Relaxed surfaces of Y6Fe3Ni (Cm)

Miller indices refer to the conventional cell with roughly a = 13.3 Å, b = 3.9 Å, c = 9.7 Å, beta = 110.6°. A slab's termination, or an adsorbate's site, needn't be the most stable one. Unless it was free, the lattice is the bulk crystal's, which may come from another functional.

A (001) slab (12 Fe, 4 Ni and 24 Y atoms), relaxed in r2SCAN with the first 16 atoms held:
40
Lattice="3.9878 0 0 0 13.3665 0 0 0 30.9104" pbc="T T F"
Ni 0 6.652 12.301
Ni 1.994 13.335 12.301
Fe 1.994 2.26 13.02
Fe 0 8.943 13.02
Y 0 4.149 13.847
Y 1.994 10.833 13.847
Y 0 0.523 14.316
Y 1.994 7.206 14.316
Y 1.994 2.768 16.594
Y 0 9.451 16.594
Y 0 5.818 17.079
Y 1.994 12.501 17.079
Fe 0 1.054 17.824
Fe 1.994 7.737 17.824
Fe 0 3.16 18.757
Fe 1.994 9.843 18.757
Y 1.994 6.136 7.773
Y 0 12.819 7.773
Y 1.994 2.556 8.093
Y 0 9.239 8.093
Fe 0 4.45 9.009
Fe 1.994 11.133 9.009
Fe 0 6.643 9.788
Fe 1.994 13.327 9.788
Y 0 1.818 10.919
Y 1.994 8.501 10.919
Y 1.994 4.86 11.104
Y 0 11.543 11.104
Y 1.994 5.061 19.852
Y 0 11.744 19.852
Y 1.994 1.385 20.051
Y 0 8.068 20.051
Ni 0 3.155 21.267
Ni 1.994 9.838 21.267
Fe 0 5.498 21.864
Fe 1.994 12.182 21.864
Y 0 0.589 22.874
Y 1.994 7.272 22.874
Y 1.994 3.691 23.064
Y 0 10.375 23.064

A (20-1) slab (6 Fe, 2 Ni and 12 Y atoms, net moment 0.2 μB), relaxed in r2SCAN with the first 6 atoms held:
20
Lattice="3.9878 0 0 -1.9939 9.5062 0 0 0 27.4011" pbc="T T F"
Fe 0 2.244 11.91
Y 1.994 4.416 12.332
Y 1.994 0.893 13.463
Y 0 6.793 13.938
Y 0 3.274 15.164
Fe 1.994 5.375 15.436
Y 1.994 8.873 7.751
Y 1.994 5.562 8.923
Fe 0 7.824 9.316
Y 1.994 1.693 9.83
Fe 0 3.872 10.334
Ni 0 6.147 10.927
Y 1.994 8.374 11.254
Y 1.994 8.871 16.21
Fe 1.994 1.559 16.544
Ni 1.994 3.847 17.178
Y 0 5.976 17.57
Fe 0 9.504 18.207
Y 0 2.224 18.595
Y 1.994 8.308 19.683

A (10-1) slab (18 Fe, 6 Ni and 36 Y atoms), relaxed in r2SCAN with the first 24 atoms held:
60
Lattice="3.9878 0 0 0 26.6884 0 0 0 28.5529" pbc="T T F"
Y 0 2.606 11.944
Y 0 15.95 11.944
Y 1.994 5.799 12.13
Y 1.994 19.143 12.13
Y 1.994 9.686 13.067
Y 1.994 23.03 13.067
Fe 0 7.54 13.472
Fe 0 20.884 13.472
Y 1.994 0.023 13.645
Y 1.994 13.368 13.645
Fe 0 5.351 14.191
Fe 0 18.695 14.191
Fe 0 11.411 14.297
Fe 0 24.755 14.297
Y 1.994 3.428 14.925
Y 1.994 16.772 14.925
Ni 0 9.229 15.3
Ni 0 22.573 15.3
Y 1.994 7.068 15.587
Y 1.994 20.412 15.587
Y 1.994 10.991 16.423
Y 1.994 24.335 16.423
Y 0 0.839 16.609
Y 0 14.184 16.609
Y 0 11.007 7.812
Y 0 24.351 7.812
Y 0 1.274 8.597
Y 0 14.619 8.597
Y 0 4.806 9.153
Fe 1.994 12.522 9.151
Y 0 18.15 9.153
Fe 1.994 25.866 9.151
Fe 1.994 10.362 9.779
Fe 1.994 23.706 9.779
Fe 1.994 3.051 9.965
Fe 1.994 16.395 9.965
Y 0 8.371 10.392
Y 0 21.716 10.392
Ni 1.994 0.882 10.732
Ni 1.994 14.227 10.732
Y 0 12.01 11.162
Y 0 25.354 11.162
Y 0 4.694 17.453
Y 0 18.038 17.453
Fe 1.994 2.564 17.938
Fe 1.994 15.908 17.938
Y 0 8.443 18.202
Y 0 21.787 18.202
Fe 1.994 0.415 18.651
Fe 1.994 6.396 18.654
Fe 1.994 13.759 18.651
Fe 1.994 19.74 18.654
Y 0 11.975 19.422
Y 0 25.319 19.422
Ni 1.994 4.246 19.648
Ni 1.994 17.59 19.648
Y 0 2.17 20.056
Y 0 15.514 20.056
Y 0 5.808 20.699
Y 0 19.152 20.699

A (20-3) slab (12 Fe, 4 Ni and 24 Y atoms, net moment 0.8 μB), relaxed in r2SCAN with the first 20 atoms held:
40
Lattice="3.9878 0 0 -1.9939 18.8441 0 0 0 30.2212" pbc="T T F"
Fe 0 6.46 12.54
Fe 0 4.163 12.718
Y 1.994 8.641 12.657
Y 1.994 2.12 12.973
Y 0 14.993 13.055
Y 1.994 18.05 13.994
Y 1.994 12.08 14.093
Fe 0 10.024 14.262
Y 1.994 5.499 14.482
Ni 0 7.666 14.717
Fe 1.994 0.578 15.712
Y 0 2.758 15.829
Fe 0 17.125 15.89
Y 1.994 15.082 16.145
Y 1.994 9.11 16.227
Y 0 12.167 17.167
Y 0 6.197 17.265
Fe 1.994 4.142 17.434
Y 1.994 18.461 17.654
Ni 1.994 1.784 17.889
Y 0 11.194 7.881
Y 0 14.503 9.503
Fe 1.994 10.07 9.629
Fe 1.994 12.32 9.556
Y 0 8.022 9.72
Y 1.994 5.107 10.91
Y 0 17.819 10.869
Fe 1.994 15.915 11.245
Y 0 11.342 11.364
Ni 1.994 13.623 11.478
Fe 1.994 13.521 18.874
Y 0 15.721 18.918
Fe 1.994 11.259 19.038
Y 0 3.154 19.289
Y 0 9.325 19.354
Y 1.994 0.279 20.546
Fe 1.994 17.091 20.495
Y 0 12.612 20.819
Ni 1.994 14.743 20.931
Y 0 15.976 22.328
